Relaxed structures from a DFT study of interstitial F in amorphous In-Ga-Zn oxide (In:Ga:Zn = 5:1:3)

They can include metastable forms and reference structures, such as a clean host or a free molecule. Learned potentials proposed many of the starting structures, and made any amorphous part.

A periodic cell (FGa8In40O96Zn24, charge -1), relaxed in r2SCAN:
169
Lattice="12.9703 0 0 0 12.9703 0 0 0 12.9703" pbc="T T T"
Zn 12.864 6.367 0
In 3.678 5.046 0.14
Ga 4.746 8.326 0.061
O 7.71 0.95 0.233
O 3.372 2.887 0.282
O 10.832 3.477 0.262
O 3.398 9.519 0.324
O 12.745 12.257 0.52
O 5.48 12.028 0.692
In 6.193 2.876 0.771
Zn 0.84 0.763 0.911
In 9.193 2.244 0.88
O 9.209 11.256 0.909
O 0.905 7.768 1.006
F 7.946 8.419 0.986
O 5.607 4.93 1.16
O 10.572 8.227 1.44
In 7.421 12.223 1.431
O 0.771 2.625 1.53
In 7.207 6.377 1.511
In 11.042 12.196 1.619
O 5.486 7.722 1.687
Zn 12.109 3.667 1.841
O 9.206 5.606 1.812
O 12.277 5.624 1.759
In 12.585 9.293 1.86
O 10.483 1.122 1.996
O 2.511 0.423 2.145
O 3.024 4.99 2.221
Zn 2.933 9.371 2.208
O 5.095 1.867 2.306
In 2.883 2.711 2.34
O 7.772 2.992 2.312
In 9.186 9.621 2.285
O 1.294 10.346 2.4
In 4.427 12.547 2.363
In 1.194 6.359 2.656
In 10.701 6.766 2.908
O 7.32 10.487 2.888
O 11.057 10.591 2.972
O 2.862 7.609 3.148
Zn 5.809 9.213 3.137
O 7.916 0.219 3.235
In 4.665 6.096 3.155
O 4.277 10.515 3.231
In 1.373 12.082 3.391
O 11.049 3.434 3.511
O 12.501 7.82 3.48
O 12.476 12.918 3.538
In 8.858 4.382 3.576
O 6.937 5.771 3.582
Zn 11.208 1.534 3.782
In 6.713 1.832 3.811
O 9.163 8.203 3.788
O 0.828 4.826 4.063
O 5.24 12.929 4.258
O 2.803 2.695 4.42
O 5.295 7.84 4.497
Zn 11.975 4.651 4.726
O 10.156 5.726 4.695
In 7.788 11.737 4.666
O 8.26 3.006 4.975
In 11.561 11.681 5.016
Ga 2.259 4.356 5.105
O 3.764 5.487 5.088
O 2.593 12.32 5.055
Zn 6.949 6.97 5.168
In 3.184 7.812 5.195
Ga 12.778 8.452 5.205
O 0.203 10.257 5.181
In 4.6 11.138 5.349
Ga 9.494 8.934 5.413
In 3.846 1.182 5.466
O 9.637 10.808 5.488
O 10.824 0.786 5.555
O 6.566 10.394 5.634
O 5.731 2.26 5.657
O 1.14 7.335 5.702
O 11.1 8.281 6.071
O 3.162 9.776 6.082
O 8.143 0.066 6.333
Zn 9.334 1.924 6.273
Zn 6.963 3.776 6.274
O 8.114 8.102 6.408
O 12.142 5.268 6.545
In 1.578 11.236 6.57
O 6.554 5.611 6.653
O 1.783 4.394 6.916
In 10.459 6.421 6.85
O 12.709 12.155 6.931
O 5.027 12.534 6.972
O 2.864 1.176 7.237
O 3.367 7.201 7.203
Ga 7.092 9.542 7.2
In 6.538 0.984 7.275
Zn 11.836 1.017 7.314
In 4.524 5.548 7.286
Zn 9.287 11.898 7.386
O 7.851 2.582 7.555
O 10.639 2.711 7.745
In 1.32 6.437 7.655
Zn 2.557 2.902 7.955
O 4.44 3.65 7.994
In 12.425 3.816 7.981
O 9.214 5.393 8.101
In 3.398 9.098 8.125
O 5.556 9.389 8.095
O 8.517 10.322 8.13
O 0.422 2.028 8.159
O 1.21 8.534 8.253
O 2.715 11.269 8.382
O 10.605 12.746 8.49
In 7.35 6.151 8.637
In 3.907 0.1 8.71
Zn 12.229 11.56 8.695
O 10.962 7.561 8.889
In 9.022 3.38 9.1
O 5.359 6.657 9.1
O 12.774 5.502 9.151
O 5.83 1.098 9.27
O 2.461 5.651 9.438
In 9.606 9.073 9.377
O 7.122 4.275 9.729
O 7.78 7.944 9.652
O 11.522 10.102 9.732
In 5.196 3.133 9.83
In 12.892 8.507 9.824
O 3.084 1.832 9.88
Zn 5.656 8.594 9.855
Zn 10.981 6.006 9.995
In 0.812 1.395 10.147
O 0.597 12.209 10.068
Ga 10.313 0.483 10.191
O 8.81 1.52 10.212
O 3.682 9.136 10.169
Zn 3.988 6.299 10.402
In 2.478 10.877 10.481
O 11.734 1.491 10.639
O 10.181 4.383 10.627
Ga 1.101 5.319 10.629
O 0.466 3.506 10.876
O 4.019 12.217 10.972
In 7.115 0.757 11.115
O 0.56 7.087 11.199
O 4.809 4.648 11.276
O 1.009 9.767 11.306
O 7.211 11.682 11.292
Zn 11.549 3.192 11.42
O 10.435 12.143 11.45
O 9.329 9.176 11.536
Zn 6.742 4.866 11.572
In 12.399 11.303 11.64
Zn 7.677 8.128 11.688
O 5.568 2.011 11.805
O 5.962 9.077 11.833
In 3.629 1.203 11.884
Zn 5.456 11.067 11.917
Zn 8.925 11.09 11.905
O 10.925 6.657 12.019
O 1.582 1.124 12.118
O 3.711 7.003 12.244
O 7.729 6.333 12.368
Zn 1.956 8.329 12.372
O 1.585 5.127 12.53
O 7.949 3.637 12.625
Ga 10.641 8.397 12.585
Zn 1.35 3.178 12.668
In 9.541 5.119 12.651
O 11.819 9.746 12.876

A periodic cell (FGa8In40O96Zn24, charge -1), relaxed in HSE06:
169
Lattice="12.9703 0 0 0 12.9703 0 0 0 12.9703" pbc="T T T"
Zn 12.876 6.366 0.008
In 3.713 5.032 0.108
Ga 4.742 8.307 0.056
O 7.703 0.937 0.24
O 3.374 2.886 0.266
O 10.849 3.468 0.271
O 3.393 9.489 0.338
O 12.731 12.284 0.506
In 6.255 2.806 0.743
O 5.517 11.984 0.738
Zn 0.884 0.759 0.887
In 9.22 2.216 0.851
O 5.726 4.861 0.875
O 9.203 11.247 0.917
O 0.902 7.774 1.015
F 7.928 8.39 1.034
O 10.571 8.226 1.443
O 0.807 2.63 1.527
In 7.188 6.329 1.514
In 7.439 12.22 1.461
In 11.049 12.172 1.61
O 5.46 7.693 1.685
Zn 12.144 3.67 1.826
O 9.197 5.578 1.839
O 12.287 5.628 1.777
In 12.579 9.288 1.878
O 10.438 1.07 2.009
O 2.523 0.419 2.149
O 3.13 5.023 2.198
Zn 2.917 9.392 2.216
O 5.122 1.879 2.284
In 2.917 2.735 2.316
O 7.818 2.967 2.309
In 9.186 9.61 2.29
O 1.271 10.359 2.418
In 4.43 12.553 2.352
In 1.191 6.384 2.657
In 10.688 6.77 2.903
O 7.349 10.481 2.921
O 11.052 10.585 2.961
Zn 5.801 9.234 3.134
In 4.627 6.191 3.211
O 2.823 7.635 3.192
O 4.269 10.536 3.234
O 7.856 0.209 3.271
In 1.38 12.098 3.389
O 11.093 3.395 3.503
In 8.999 4.277 3.544
O 6.78 5.796 3.538
O 12.493 7.816 3.489
O 12.478 12.889 3.555
Zn 11.21 1.49 3.778
In 6.712 1.857 3.801
O 9.187 8.197 3.788
O 0.866 4.85 4.045
O 5.166 12.96 4.249
O 2.832 2.736 4.385
O 5.252 7.907 4.531
Zn 12.015 4.652 4.704
O 10.184 5.694 4.661
In 7.813 11.73 4.692
O 8.275 3.015 4.974
In 11.564 11.666 5.029
Ga 2.274 4.375 5.111
O 3.749 5.531 5.117
O 2.552 12.326 5.068
Zn 6.898 6.971 5.156
In 3.144 7.849 5.232
Ga 12.749 8.428 5.222
O 0.17 10.227 5.214
In 4.58 11.17 5.344
In 3.834 1.212 5.434
Ga 9.48 8.917 5.419
O 9.644 10.793 5.485
O 10.817 0.769 5.56
O 5.742 2.266 5.636
O 1.117 7.334 5.744
O 6.543 10.454 5.657
O 11.07 8.232 6.077
O 3.154 9.806 6.101
Zn 9.325 1.922 6.3
Zn 6.974 3.79 6.264
O 8.139 0.062 6.361
O 8.065 8.129 6.372
O 12.116 5.204 6.539
In 1.556 11.229 6.566
O 6.55 5.623 6.654
O 1.789 4.408 6.913
In 10.471 6.376 6.855
O 12.695 12.127 6.94
O 5.009 12.559 6.963
O 2.879 1.246 7.196
O 3.369 7.233 7.222
Ga 7.076 9.556 7.193
In 6.522 0.995 7.255
Zn 11.825 1 7.315
In 4.535 5.589 7.277
Zn 9.272 11.886 7.417
O 7.821 2.594 7.572
In 1.34 6.439 7.683
O 10.615 2.71 7.768
Zn 2.592 2.947 7.975
O 4.465 3.702 8.001
In 12.41 3.797 7.993
O 9.181 5.387 8.064
In 3.402 9.13 8.138
O 5.555 9.409 8.104
O 8.526 10.288 8.128
O 0.386 2.013 8.165
O 1.224 8.532 8.277
O 2.688 11.309 8.379
O 10.599 12.741 8.502
In 3.874 0.135 8.664
In 7.348 6.149 8.656
Zn 12.215 11.557 8.717
O 10.958 7.547 8.897
In 9.015 3.387 9.11
O 12.779 5.485 9.135
O 5.366 6.675 9.09
O 5.808 1.115 9.245
O 2.444 5.655 9.434
In 9.606 9.046 9.383
O 7.788 7.93 9.663
O 11.517 10.078 9.737
O 3.028 1.804 9.834
In 5.292 3.158 9.786
O 7.153 4.305 9.781
In 12.904 8.519 9.828
Zn 5.657 8.61 9.858
Zn 11.023 6.017 10.032
In 0.791 1.391 10.145
O 0.574 12.21 10.089
Ga 10.31 0.482 10.198
O 8.799 1.508 10.205
O 3.688 9.198 10.166
Zn 3.994 6.268 10.377
In 2.47 10.912 10.475
O 10.193 4.39 10.618
Ga 1.099 5.319 10.63
O 11.724 1.489 10.651
O 0.463 3.513 10.879
O 4.002 12.234 10.998
In 7.114 0.744 11.103
O 4.773 4.612 11.207
O 0.538 7.083 11.189
O 1.018 9.78 11.297
O 7.207 11.686 11.284
Zn 11.546 3.197 11.413
O 10.435 12.129 11.44
O 9.334 9.164 11.543
Zn 6.693 4.853 11.68
Zn 7.68 8.109 11.7
In 12.394 11.292 11.651
In 3.628 1.246 11.818
O 5.582 1.997 11.78
O 5.963 9.066 11.842
Zn 5.453 11.077 11.927
Zn 8.921 11.083 11.909
O 1.596 1.141 12.097
O 10.93 6.646 12.05
O 3.73 6.988 12.219
O 7.77 6.322 12.385
Zn 1.955 8.338 12.373
O 1.602 5.135 12.523
O 8.021 3.585 12.603
Ga 10.646 8.394 12.592
Zn 1.368 3.186 12.659
In 9.544 5.101 12.654
O 11.828 9.739 12.891
